Relaxed structures from a DFT study of CH2C(C)C(C)CO adsorbed on Ru(0001)

They can include metastable forms and reference structures, such as a clean host or a free molecule. Learned potentials proposed many of the starting structures, and made any amorphous part.

A slab (C6H2ORu64), relaxed in rev-vdW-DF2 with the first 32 atoms held:
73
Lattice="10.8425 0 0 -5.4212 9.3898 0 0 0 25" pbc="T T F"
Ru 0 1.565 6
Ru 2.711 1.565 6
Ru 5.421 1.565 6
Ru 8.132 1.565 6
Ru -1.355 3.912 6
Ru 1.355 3.912 6
Ru 4.066 3.912 6
Ru 6.777 3.912 6
Ru -2.711 6.26 6
Ru 0 6.26 6
Ru 2.711 6.26 6
Ru 5.421 6.26 6
Ru -4.066 8.607 6
Ru -1.355 8.607 6
Ru 1.355 8.607 6
Ru 4.066 8.607 6
Ru 1.355 0.783 8.138
Ru 4.066 0.783 8.138
Ru 6.777 0.783 8.138
Ru 9.487 0.783 8.138
Ru 0 3.13 8.138
Ru 2.711 3.13 8.138
Ru 5.421 3.13 8.138
Ru 8.132 3.13 8.138
Ru -1.355 5.477 8.138
Ru 1.355 5.477 8.138
Ru 4.066 5.477 8.138
Ru 6.777 5.477 8.138
Ru -2.711 7.825 8.138
Ru 0 7.825 8.138
Ru 2.711 7.825 8.138
Ru 5.421 7.825 8.138
Ru 1.355 3.881 10.231
Ru 0.006 6.245 10.238
Ru 2.72 6.244 10.229
Ru 2.722 1.55 10.274
Ru 0 1.551 10.279
Ru 5.428 1.564 10.274
Ru 8.135 1.565 10.275
Ru -1.354 3.924 10.27
Ru 4.071 3.921 10.268
Ru 6.783 3.916 10.268
Ru -2.684 6.256 10.278
Ru 5.411 6.263 10.278
Ru -4.062 8.611 10.272
Ru -1.347 8.604 10.281
Ru 1.36 8.607 10.283
Ru 4.067 8.602 10.278
Ru 1.364 0.788 12.326
Ru 4.053 0.806 12.329
Ru 9.509 0.811 12.334
Ru 6.781 0.864 12.33
Ru 0.007 3.103 12.318
Ru 2.705 3.096 12.319
Ru 5.417 3.162 12.327
Ru 8.138 3.168 12.333
Ru 6.781 5.485 12.332
Ru -2.75 7.841 12.325
Ru 5.464 7.843 12.33
Ru 1.356 5.385 12.361
Ru -1.399 5.466 12.443
Ru 4.104 5.474 12.435
Ru -0.004 7.94 12.479
Ru 2.739 7.94 12.496
C 0.041 6.164 13.64
C 2.672 6.151 13.654
C 0.603 7.218 14.469
C 2.098 7.197 14.468
C 2.892 8.418 14.508
C -0.185 8.371 14.723
H -1.238 8.24 14.977
H 0.291 9.268 15.128
O 3.281 9.28 15.245

A slab (C6H2ORu64), relaxed in rev-vdW-DF2 with the first 32 atoms held:
73
Lattice="10.8425 0 0 -5.4212 9.3898 0 0 0 25" pbc="T T F"
Ru 0 1.565 6
Ru 2.711 1.565 6
Ru 5.421 1.565 6
Ru 8.132 1.565 6
Ru -1.355 3.912 6
Ru 1.355 3.912 6
Ru 4.066 3.912 6
Ru 6.777 3.912 6
Ru -2.711 6.26 6
Ru 0 6.26 6
Ru 2.711 6.26 6
Ru 5.421 6.26 6
Ru -4.066 8.607 6
Ru -1.355 8.607 6
Ru 1.355 8.607 6
Ru 4.066 8.607 6
Ru 1.355 0.783 8.138
Ru 4.066 0.783 8.138
Ru 6.777 0.783 8.138
Ru 9.487 0.783 8.138
Ru 0 3.13 8.138
Ru 2.711 3.13 8.138
Ru 5.421 3.13 8.138
Ru 8.132 3.13 8.138
Ru -1.355 5.477 8.138
Ru 1.355 5.477 8.138
Ru 4.066 5.477 8.138
Ru 6.777 5.477 8.138
Ru -2.711 7.825 8.138
Ru 0 7.825 8.138
Ru 2.711 7.825 8.138
Ru 5.421 7.825 8.138
Ru 2.718 6.228 10.234
Ru 4.106 8.623 10.232
Ru -0.001 1.554 10.274
Ru 2.724 1.554 10.286
Ru 5.425 1.561 10.277
Ru 8.134 1.563 10.277
Ru -1.346 3.906 10.269
Ru 1.375 3.904 10.266
Ru 4.071 3.911 10.28
Ru 6.786 3.91 10.269
Ru -2.705 6.259 10.268
Ru 0.006 6.256 10.28
Ru 5.407 6.254 10.293
Ru -4.061 8.608 10.281
Ru -1.346 8.605 10.251
Ru 1.343 8.618 10.256
Ru 1.387 0.795 12.335
Ru 4.054 0.786 12.329
Ru 0.012 3.13 12.332
Ru 2.724 3.082 12.333
Ru 8.158 3.127 12.333
Ru 5.423 3.164 12.333
Ru -1.348 5.469 12.337
Ru 6.752 5.487 12.343
Ru -2.689 7.82 12.33
Ru 2.719 7.843 12.294
Ru 6.74 0.801 12.394
Ru 9.503 0.867 12.412
Ru 1.28 5.423 12.404
Ru 4.1 5.425 12.45
Ru 0.012 7.788 12.417
Ru 5.537 7.788 12.418
C 2.635 6.216 13.633
C 4.219 8.673 13.614
C 1.281 8.264 14.007
O 6.608 0.11 14.397
C 2.456 7.44 14.393
C 3.671 8.196 14.884
C 4.089 8.394 16.14
H 4.979 8.989 16.344
H 3.544 7.967 16.983

A slab (C6H2ORu64), relaxed in rev-vdW-DF2 with the first 32 atoms held:
73
Lattice="10.8425 0 0 -5.4212 9.3898 0 0 0 25" pbc="T T F"
Ru 0 1.565 6
Ru 2.711 1.565 6
Ru 5.421 1.565 6
Ru 8.132 1.565 6
Ru -1.355 3.912 6
Ru 1.355 3.912 6
Ru 4.066 3.912 6
Ru 6.777 3.912 6
Ru -2.711 6.26 6
Ru 0 6.26 6
Ru 2.711 6.26 6
Ru 5.421 6.26 6
Ru -4.066 8.607 6
Ru -1.355 8.607 6
Ru 1.355 8.607 6
Ru 4.066 8.607 6
Ru 1.355 0.783 8.138
Ru 4.066 0.783 8.138
Ru 6.777 0.783 8.138
Ru 9.487 0.783 8.138
Ru 0 3.13 8.138
Ru 2.711 3.13 8.138
Ru 5.421 3.13 8.138
Ru 8.132 3.13 8.138
Ru -1.355 5.477 8.138
Ru 1.355 5.477 8.138
Ru 4.066 5.477 8.138
Ru 6.777 5.477 8.138
Ru -2.711 7.825 8.138
Ru 0 7.825 8.138
Ru 2.711 7.825 8.138
Ru 5.421 7.825 8.138
Ru 1.357 3.877 10.237
Ru -0.032 6.272 10.228
Ru 5.43 6.264 10.245
Ru 0.002 1.563 10.283
Ru 2.695 1.559 10.264
Ru 5.425 1.561 10.271
Ru 8.143 1.563 10.27
Ru -1.34 3.915 10.3
Ru 4.071 3.911 10.274
Ru 6.785 3.914 10.272
Ru -2.702 6.254 10.286
Ru 2.755 6.27 10.262
Ru -4.072 8.597 10.28
Ru -1.359 8.586 10.27
Ru 1.372 8.596 10.283
Ru 4.073 8.605 10.263
Ru 1.346 0.73 12.332
Ru 4.055 0.774 12.323
Ru 6.766 0.797 12.327
Ru 9.484 0.795 12.341
Ru 5.425 3.111 12.331
Ru 8.16 3.143 12.349
Ru 1.389 5.499 12.285
Ru 6.784 5.465 12.335
Ru -2.765 7.841 12.338
Ru 5.402 7.806 12.332
Ru -0.053 3.083 12.446
Ru 2.784 3.054 12.381
Ru 4.076 5.464 12.434
Ru 2.698 7.84 12.445
Ru -0.028 7.934 12.376
Ru -1.421 5.452 12.451
C 1.4 3.828 13.617
C -0.05 6.338 13.602
C 1.9 4.976 14.331
C 1.207 6.259 14.344
C 3.44 5.029 14.393
C 1.989 7.499 14.54
H 1.387 8.346 14.887
H 2.9 7.38 15.141
O 4.121 4.91 15.379

A slab (C6H2ORu64), relaxed in rev-vdW-DF2 with the first 32 atoms held:
73
Lattice="10.8425 0 0 -5.4212 9.3898 0 0 0 25" pbc="T T F"
Ru 0 1.565 6
Ru 2.711 1.565 6
Ru 5.421 1.565 6
Ru 8.132 1.565 6
Ru -1.355 3.912 6
Ru 1.355 3.912 6
Ru 4.066 3.912 6
Ru 6.777 3.912 6
Ru -2.711 6.26 6
Ru 0 6.26 6
Ru 2.711 6.26 6
Ru 5.421 6.26 6
Ru -4.066 8.607 6
Ru -1.355 8.607 6
Ru 1.355 8.607 6
Ru 4.066 8.607 6
Ru 1.355 0.783 8.138
Ru 4.066 0.783 8.138
Ru 6.777 0.783 8.138
Ru 9.487 0.783 8.138
Ru 0 3.13 8.138
Ru 2.711 3.13 8.138
Ru 5.421 3.13 8.138
Ru 8.132 3.13 8.138
Ru -1.355 5.477 8.138
Ru 1.355 5.477 8.138
Ru 4.066 5.477 8.138
Ru 6.777 5.477 8.138
Ru -2.711 7.825 8.138
Ru 0 7.825 8.138
Ru 2.711 7.825 8.138
Ru 5.421 7.825 8.138
Ru 0.004 1.537 10.233
Ru -1.383 3.924 10.236
Ru 4.071 3.908 10.241
Ru 2.713 1.576 10.281
Ru 5.428 1.566 10.271
Ru 8.151 1.56 10.289
Ru 1.391 3.919 10.274
Ru 6.787 3.914 10.282
Ru -2.695 6.242 10.277
Ru 5.417 6.248 10.278
Ru -0.002 6.255 10.273
Ru 2.726 6.256 10.271
Ru -4.079 8.598 10.273
Ru -1.354 8.603 10.269
Ru 1.359 8.603 10.268
Ru 4.069 8.607 10.273
Ru 4.058 0.777 12.335
Ru 6.809 0.788 12.342
Ru 0.024 3.145 12.298
Ru 5.414 3.121 12.33
Ru 1.388 5.527 12.33
Ru 4.056 5.456 12.33
Ru 6.745 5.496 12.336
Ru -2.716 7.809 12.332
Ru -0.012 7.812 12.333
Ru 2.705 7.835 12.336
Ru 5.413 7.774 12.332
Ru 1.44 0.72 12.396
Ru 9.435 0.728 12.434
Ru 8.035 3.095 12.429
Ru -1.353 5.551 12.426
Ru 2.674 3.133 12.484
C 0.048 1.476 13.6
C -1.419 3.941 13.61
C 0.316 2.64 14.388
C 1.763 3.089 14.413
C -0.796 3.53 14.878
O 2.356 3.569 15.349
C -1.019 3.973 16.124
H -1.812 4.694 16.326
H -0.402 3.632 16.956
